Relaxed surfaces of MgZnBeTe3 (P61)

Miller indices refer to the conventional cell with roughly a = 7.4 Å, c = 21.0 Å. A slab's termination, or an adsorbate's site, needn't be the most stable one. Unless it was free, the lattice is the bulk crystal's, which may come from another functional.

A (10-10) slab (12 Be, 12 Mg, 36 Te and 12 Zn atoms), relaxed in r2SCAN+rVV10 with the first 24 atoms held:
72
Lattice="7.4161 0 0 0 20.8897 0 0 0 25.4055" pbc="T T F"
Te 1.198 6.22 11.385
Te 5.936 9.702 11.548
Zn 1.23 3.581 11.56
Zn 6.104 7.063 11.608
Mg 1.236 10.33 11.614
Mg 6.153 13.811 11.63
Te 6.373 16.556 11.573
Be 6.271 20.882 11.701
Te 6.255 2.489 11.823
Te 1.395 13.075 11.777
Be 1.233 17.4 11.752
Te 1.119 19.897 11.799
Te 2.678 2.739 13.623
Te 4.978 20.038 13.583
Zn 2.543 0.1 13.738
Be 5.038 3.474 13.736
Te 5.135 5.97 13.81
Mg 2.498 6.848 13.77
Zn 4.873 10.545 13.834
Be 2.378 13.919 13.836
Te 2.281 16.415 13.762
Mg 4.918 17.293 13.802
Te 4.738 13.183 13.949
Te 2.438 9.593 13.989
Te 1.435 20.029 6.925
Te 6.344 2.795 7.094
Te 5.846 16.331 7.242
Te 1.492 6.018 7.298
Te 5.975 9.796 7.288
Te 1.11 13.294 7.399
Zn 6.784 0.364 7.793
Mg 0.778 17.564 7.816
Be 0.917 3.795 7.881
Mg 6.553 7.223 7.864
Zn 0.806 10.81 7.963
Be 6.399 14.152 7.99
Be 2.433 6.947 9.348
Te 2.579 9.47 9.327
Te 4.835 12.939 9.347
Te 2.34 2.601 9.377
Be 4.899 10.429 9.374
Mg 2.437 20.693 9.418
Mg 5.018 3.366 9.456
Zn 5.054 17.452 9.474
Te 4.73 6.126 9.578
Zn 2.412 14.039 9.552
Te 5.203 20.128 9.579
Te 2.513 16.677 9.786
Te 6.053 2.661 15.794
Te 6.318 9.458 15.759
Te 1.181 12.963 15.772
Be 6.145 6.948 15.863
Be 1.196 10.445 15.93
Mg 1.313 3.337 16.008
Te 1.029 6.098 16.008
Zn 1.346 17.446 16.036
Te 1.442 20.12 15.994
Mg 6.141 20.794 15.991
Zn 6.141 13.938 16.138
Te 6.187 16.625 16.196
Zn 2.716 7.411 17.45
Zn 4.49 3.839 17.501
Be 2.961 0.222 17.573
Mg 4.607 10.653 17.558
Mg 2.942 14.128 17.583
Be 4.538 17.709 17.584
Te 4.989 6.32 17.939
Te 2.085 9.791 18.109
Te 2.512 2.435 18.324
Te 2.506 16.715 18.252
Te 4.885 19.946 18.28
Te 5.292 13.1 18.461

A (10-10) slab (12 Be, 12 Mg, 36 Te and 12 Zn atoms), relaxed in r2SCAN+rVV10:
72
Lattice="7.4161 0 0 0 20.8897 0 0 0 25.5437" pbc="T T F"
Te 5.027 6.096 7.033
Te 2.511 16.722 7.04
Te 2.168 9.536 7.158
Te 5.328 13.137 7.169
Te 4.827 19.948 7.53
Te 2.447 2.496 7.571
Mg 4.565 10.637 7.831
Mg 2.924 14.184 7.833
Zn 2.86 7.169 7.894
Zn 4.643 3.742 7.96
Be 4.439 17.642 8.031
Be 2.86 0.229 8.126
Be 6.075 13.822 9.378
Mg 1.198 17.252 9.397
Te 1.213 20.013 9.42
Zn 6.173 0.048 9.53
Te 6.405 2.678 9.549
Mg 6.177 6.761 9.46
Zn 1.249 10.415 9.462
Te 5.942 16.383 9.471
Be 1.372 3.414 9.562
Te 1.067 13.102 9.598
Te 1.414 5.911 9.669
Te 6.193 9.519 9.721
Te 4.881 12.866 11.368
Te 2.617 9.387 11.511
Be 4.895 10.356 11.608
Te 2.321 2.577 11.653
Be 2.497 6.889 11.679
Zn 2.468 13.949 11.706
Zn 4.99 17.441 11.734
Te 4.788 6.057 11.776
Te 2.459 16.603 11.846
Te 5.153 20.083 11.838
Mg 2.442 20.72 11.796
Mg 4.978 3.308 11.868
Te 1.249 6.159 13.698
Te 5.972 9.639 13.706
Mg 1.267 10.275 13.747
Mg 6.146 13.753 13.676
Zn 1.24 3.504 13.838
Zn 6.134 6.996 13.809
Te 6.337 16.501 13.768
Te 1.387 13.022 13.891
Be 1.211 17.334 13.865
Be 6.229 20.801 13.936
Te 1.091 19.832 14.033
Te 6.243 2.421 14.176
Te 4.931 19.964 15.822
Te 2.641 2.657 15.946
Te 2.294 16.356 15.874
Zn 4.951 10.493 16.014
Te 4.719 13.123 15.995
Be 2.336 13.859 15.981
Te 5.182 5.938 16.073
Mg 2.51 6.808 16.147
Te 2.495 9.569 16.124
Mg 4.947 17.206 16.084
Zn 2.459 20.86 16.081
Be 5.049 3.377 16.166
Be 0.848 10.674 17.417
Be 6.685 7.197 17.513
Zn 6.481 14.187 17.584
Zn 0.848 17.614 17.65
Mg 6.56 0.192 17.713
Mg 0.784 3.739 17.711
Te 6.297 9.503 18.014
Te 1.262 12.941 17.973
Te 5.796 2.693 18.375
Te 1.54 19.98 18.385
Te 1.197 6.277 18.504
Te 6.097 16.54 18.511

A (11-20) slab (18 Be, 18 Mg, 54 Te and 18 Zn atoms), relaxed in r2SCAN+rVV10:
108
Lattice="12.8451 0 0 0 20.8897 0 0 0 23.384" pbc="T T F"
Te 10.658 20.051 6.859
Te 6.257 6.178 7.005
Te 6.624 13.246 7.059
Te 10.888 5.998 7.197
Te 1.995 6.295 7.162
Te 1.976 12.824 7.154
Te 2.396 20.261 7.18
Te 10.567 13.312 7.406
Te 6.375 19.921 7.448
Mg 2.138 3.755 7.938
Zn 6.454 3.841 7.925
Mg 6.408 10.748 7.897
Mg 10.643 17.627 7.944
Be 10.714 3.815 7.955
Be 2.021 10.661 8.012
Zn 10.749 10.883 8.046
Zn 2.242 17.899 8.007
Be 6.408 17.684 8.103
Te 8.693 2.596 8.371
Be 12.835 6.812 8.436
Te 0.013 9.41 8.422
Mg 4.269 13.68 8.442
Te 4.373 16.491 8.379
Zn 8.673 20.726 8.41
Mg 8.552 6.73 8.458
Zn 4.175 6.834 8.49
Mg 12.814 20.656 8.481
Te 12.623 2.56 8.606
Zn 0.019 13.818 8.593
Be 8.446 13.808 8.572
Be 4.357 20.777 8.564
Te 4.419 2.441 8.747
Te 4.052 9.561 8.672
Te 8.33 16.376 8.728
Te 8.666 9.515 8.779
Te 0.175 16.544 8.84
Te 12.738 6.136 10.839
Te 8.384 12.856 10.89
Te 4.193 19.96 10.865
Te 4.442 5.897 10.982
Te 8.842 20.068 11.016
Mg 8.631 3.278 11.112
Be 4.342 3.405 11.051
Zn 12.823 3.493 11.084
Mg 12.831 10.249 11.115
Be 8.45 10.352 11.082
Te 0.173 13.001 11.098
Mg 4.256 17.206 11.086
Te 8.434 6.036 11.161
Zn 4.27 10.458 11.197
Te 4.173 13.107 11.224
Be 0.04 17.319 11.208
Zn 8.635 17.432 11.174
Te 12.799 19.827 11.198
Zn 2.153 0.013 12.187
Te 2.249 2.662 12.16
Be 6.383 6.874 12.176
Zn 10.633 6.987 12.21
Te 6.469 9.382 12.186
Te 10.834 16.481 12.223
Te 6.25 2.557 12.286
Mg 2.167 6.761 12.298
Mg 10.637 13.723 12.272
Be 2.08 13.85 12.333
Zn 6.445 13.938 12.3
Mg 6.437 20.694 12.269
Be 10.817 20.796 12.302
Te 10.426 9.623 12.368
Te 1.981 16.342 12.402
Te 10.884 2.411 12.494
Te 2.23 9.515 12.519
Te 6.53 16.581 12.545
Te 6.248 6.099 14.544
Te 2.003 12.886 14.637
Te 10.601 19.96 14.605
Te 10.937 5.932 14.656
Te 2.371 20.006 14.712
Zn 6.404 3.374 14.791
Be 10.822 3.363 14.812
Be 2.066 10.332 14.82
Te 6.645 13.005 14.778
Mg 2.154 3.235 14.942
Mg 6.454 10.211 14.903
Mg 10.715 17.175 14.926
Zn 2.247 17.279 14.894
Be 6.432 17.257 14.948
Te 2.05 6.046 15.005
Zn 10.595 10.281 14.974
Te 10.575 13.041 15.013
Te 6.409 19.855 14.962
Zn 8.519 0.438 15.338
Be 0.014 7.239 15.281
Be 4.402 0.216 15.372
Mg 8.624 7.182 15.44
Zn 4.181 7.454 15.377
Mg 4.285 14.2 15.446
Be 8.553 14.26 15.429
Mg 0.015 0.303 15.487
Zn 12.814 14.286 15.459
Te 0.048 9.476 15.936
Te 8.7 2.867 15.978
Te 4.447 2.379 16.23
Te 4.026 9.817 16.204
Te 8.38 16.442 16.188
Te 4.427 16.74 16.222
Te 12.644 2.801 16.325
Te 0.165 16.623 16.379
Te 8.609 9.607 16.525

A (21-30) slab (30 Be, 30 Mg, 90 Te and 30 Zn atoms), relaxed in r2SCAN+rVV10:
180
Lattice="19.6213 0 0 0 20.8897 0 0 0 26.8004" pbc="T T F"
Te 13.319 14.806 7.021
Te 12.972 7.621 7.052
Te 13.171 0.984 7.464
Te 10.551 18.271 7.789
Te 17.102 0.623 7.947
Zn 12.859 17.159 7.915
Te 17.503 8.071 7.95
Mg 12.808 10.136 7.961
Te 17.467 14.6 7.964
Be 12.942 3.239 8.134
Te 10.337 11.223 8.08
Te 10.895 4.424 8.203
Te 1.996 0.826 8.468
Mg 11.289 13.721 8.45
Zn 11.212 20.635 8.525
Be 11.441 6.723 8.586
Te 1.702 14.906 8.731
Mg 17.181 17.134 8.722
Zn 17.085 2.987 8.782
Te 14.927 4.387 8.776
Mg 15.051 7.194 8.829
Be 17.251 10.238 8.767
Be 14.933 0.107 8.947
Zn 15.083 14.063 8.856
Te 1.975 7.59 8.995
Te 15.115 11.32 8.996
Te 14.803 18.453 9.105
Te 5.895 7.671 9.33
Te 6.28 14.744 9.384
Mg 1.827 3.259 9.52
Be 1.731 17.078 9.54
Zn 1.671 10.02 9.584
Te 19.146 11.487 9.565
Be 19.188 14.084 9.601
Mg 19.215 0.233 9.697
Te 6.077 0.97 9.845
Zn 19.13 7.075 9.754
Te 19.359 18.329 9.846
Te 18.961 4.348 9.969
Mg 5.971 10.183 10.185
Zn 5.946 17.084 10.288
Te 3.64 18.291 10.333
Zn 3.644 0.151 10.368
Te 10.452 7.976 10.425
Be 10.344 10.535 10.409
Mg 3.756 14.171 10.404
Be 5.937 3.218 10.479
Zn 10.238 3.424 10.514
Be 3.847 7.095 10.522
Mg 10.239 17.602 10.452
Te 10.009 0.797 10.579
Te 3.934 4.525 10.727
Te 3.582 11.387 10.693
Te 10.319 14.849 10.739
Te 14.588 0.918 11.238
Te 7.873 4.365 11.195
Mg 7.856 7.13 11.172
Zn 7.883 13.943 11.292
Te 14.315 14.994 11.255
Be 7.746 0.069 11.37
Mg 14.491 3.671 11.448
Zn 14.476 10.412 11.445
Te 8.165 11.273 11.412
Be 14.424 17.486 11.373
Te 7.786 18.457 11.496
Te 14.532 7.763 11.555
Te 12.107 11.506 11.906
Te 18.817 14.753 11.981
Be 12.179 14.019 12.081
Zn 12.095 6.93 12.244
Te 18.498 7.88 12.185
Mg 18.699 10.63 12.211
Zn 18.689 17.395 12.24
Te 12.298 18.325 12.192
Mg 12.139 0.188 12.29
Be 18.639 3.569 12.315
Te 18.691 1.06 12.359
Te 11.944 4.289 12.379
Te 3.487 8.038 12.817
Te 3.006 0.824 12.899
Te 16.256 18.231 12.885
Zn 16.33 20.887 12.939
Be 16.381 7.037 13.045
Be 3.382 10.544 12.999
Mg 16.296 14.101 12.954
Mg 3.189 17.61 13.039
Zn 3.192 3.463 13.082
Te 16.517 4.537 13.127
Te 16.221 11.356 13.145
Te 3.37 14.851 13.088
Te 7.605 0.911 13.655
Te 0.834 4.406 13.713
Zn 1.013 13.908 13.718
Te 7.308 14.982 13.673
Be 0.822 0.099 13.801
Mg 7.53 3.656 13.846
Mg 1.016 7.165 13.761
Be 7.445 17.482 13.756
Te 7.57 7.786 13.915
Zn 7.496 10.442 13.861
Te 1.198 11.269 13.901
Te 0.718 18.483 13.984
Te 5.135 11.505 14.442
Te 11.882 14.734 14.422
Mg 11.686 10.633 14.51
Be 5.187 14.014 14.485
Mg 5.127 0.185 14.589
Zn 5.137 6.95 14.56
Te 11.528 7.88 14.609
Zn 11.731 17.375 14.556
Te 5.328 18.325 14.615
Be 11.646 3.574 14.719
Te 5.008 4.308 14.82
Te 11.718 1.061 14.894
Te 9.293 18.207 15.245
Te 16.039 8.012 15.305
Te 15.661 0.829 15.389
Be 9.402 7.042 15.427
Be 16.08 10.514 15.43
Mg 9.335 14.115 15.353
Zn 9.35 20.856 15.355
Zn 15.943 3.498 15.509
Te 9.511 4.549 15.545
Te 9.238 11.362 15.562
Te 15.953 14.81 15.605
Mg 15.97 17.575 15.628
Te 0.623 0.942 16.107
Te 13.507 4.404 16.061
Te 0.271 14.97 16.073
Te 13.817 11.242 16.222
Mg 13.587 7.157 16.349
Be 17.889 13.663 16.321
Zn 13.588 13.869 16.286
Be 0.358 17.54 16.278
Be 13.481 0.09 16.392
Mg 0.448 3.726 16.396
Zn 0.561 10.596 16.432
Te 13.374 18.421 16.376
Zn 17.879 6.639 16.513
Te 0.564 7.846 16.467
Mg 17.855 20.628 16.616
Te 4.865 14.793 16.831
Te 4.467 7.884 16.954
Te 17.748 11.415 16.956
Zn 4.696 17.52 17.047
Mg 4.61 10.678 17.103
Te 4.68 1.043 17.236
Be 4.638 3.639 17.199
Zn 2.533 20.465 17.216
Be 2.473 6.633 17.26
Mg 2.377 13.704 17.28
Te 17.546 4.299 17.417
Te 17.931 18.116 17.47
Te 9.023 8.008 17.695
Te 8.711 0.875 17.805
Te 2.23 18.035 17.806
Zn 8.743 3.618 17.944
Be 8.893 10.551 17.853
Zn 6.741 13.432 18.018
Te 8.899 14.832 18.025
Mg 8.775 17.638 17.972
Be 6.575 20.683 18.034
Te 2.502 4.461 18.069
Mg 6.645 6.689 18.078
Be 12.385 17.167 18.214
Zn 12.614 10.19 18.275
Te 2.208 11.271 18.332
Mg 12.537 3.276 18.35
Te 12.931 14.869 18.598
Te 13.489 0.778 18.72
Be 10.884 13.684 18.667
Te 6.359 4.155 18.836
Mg 11.018 20.58 18.84
Zn 10.967 6.714 18.885
Te 6.724 11.068 18.854
Te 6.323 18.516 18.85
Te 13.275 7.826 19.011
Te 10.655 11.429 19.337
Te 10.853 18.066 19.749
Te 10.507 4.361 19.779

A (11-21) slab (18 Be, 18 Mg, 54 Te and 18 Zn atoms), relaxed in r2SCAN+rVV10 with the first 45 atoms held:
108
Lattice="12.8451 0 0 6.4226 21.2163 0 0 0 26.8664" pbc="T T F"
Zn 10.619 5.873 11.123
Te 4.185 12.074 11.21
Te 6.447 8.26 11.346
Te 10.445 8.466 11.616
Te 15.058 8.331 11.749
Mg 17.112 16.158 11.714
Zn 8.648 16.375 11.72
Be 12.895 16.252 11.799
Te 17.055 18.899 11.977
Te 8.823 18.979 12.149
Mg 10.674 12.519 12.297
Te 12.821 18.693 12.331
Be 14.93 12.609 12.404
Zn 6.47 12.718 12.403
Te 10.836 15.249 12.619
Be 10.761 1.924 12.834
Te 14.808 15.069 12.825
Mg 2.172 1.803 12.905
Zn 6.375 2.026 12.873
Te 6.585 15.292 12.998
Te 6.26 4.648 13.201
Te 10.882 4.379 13.286
Te 2.009 4.477 13.541
Mg 6.438 19.37 13.539
Be 10.811 19.48 13.536
Zn 15.023 19.6 13.475
Te 8.66 1.011 13.772
Te 12.642 0.867 13.959
Te 4.435 0.702 14.083
Mg 6.407 8.663 14.096
Be 14.879 8.765 14.137
Zn 10.667 8.857 14.235
Te 14.832 11.243 14.462
Te 6.626 11.355 14.635
Mg 8.579 5.019 14.704
Be 12.795 5.137 14.656
Zn 4.197 5.225 14.774
Te 10.607 11.426 14.861
Te 12.869 7.612 14.997
Te 4.022 7.818 15.267
Te 8.635 7.683 15.4
Mg 10.689 15.51 15.365
Zn 15.071 15.727 15.371
Be 6.473 15.604 15.45
Te 10.632 18.251 15.628
Te 14.917 12.455 6.931
Te 10.678 19.754 8.089
Te 15.252 19.852 8.418
Te 6.382 19.521 8.579
Mg 16.741 13.228 8.675
Zn 13.582 13.529 8.716
Mg 10.497 17.183 8.71
Zn 15.153 17.367 8.733
Te 17.308 15.935 8.887
Be 6.534 17.21 8.86
Te 8.305 15.693 9.155
Te 12.992 16.008 9.302
Te 12.678 5.456 9.486
Te 4.47 5.181 9.562
Te 8.461 5.459 9.663
Zn 8.666 20.115 9.718
Mg 12.832 19.988 9.806
Mg 8.574 2.818 9.911
Be 4.286 2.892 9.899
Zn 12.868 2.972 9.897
Be 17.225 20.11 9.853
Te 2.253 1.65 10.091
Te 6.197 1.538 10.281
Te 10.866 1.398 10.419
Mg 12.825 9.496 10.795
Te 8.402 11.915 10.753
Be 6.418 5.693 10.945
Te 13.028 12.149 10.887
Mg 2.156 5.615 10.993
Zn 4.32 9.582 11.184
Be 8.4 9.645 11.159
Be 8.545 12.468 15.449
Te 15.252 18.373 15.81
Mg 4.245 12.135 16.031
Te 6.434 18.104 16.035
Zn 12.962 12.26 16.124
Be 4.365 1.214 16.544
Te 8.393 14.52 16.526
Te 17.263 14.835 16.462
Mg 8.582 1.027 16.611
Zn 12.855 1.269 16.566
Be 17.297 19.301 16.646
Zn 8.561 19.469 16.593
Te 13.003 14.799 16.675
Mg 12.856 19.269 16.806
Te 12.749 4.011 16.862
Te 4.442 3.782 16.983
Te 8.479 3.787 17.214
Te 2.285 0.532 17.644
Mg 2.232 5.329 17.614
Be 6.426 4.868 17.739
Te 10.881 0.088 17.829
Be 8.509 7.443 17.79
Mg 12.646 8.304 17.766
Te 6.215 0.445 17.924
Zn 10.625 5.091 17.863
Zn 4.415 8.308 17.874
Te 12.931 10.933 18.384
Te 4.373 10.814 18.479
Be 15.048 9.98 18.57
Te 6.439 6.923 18.831
Te 10.445 7.26 19.127
Te 14.99 7.494 19.221
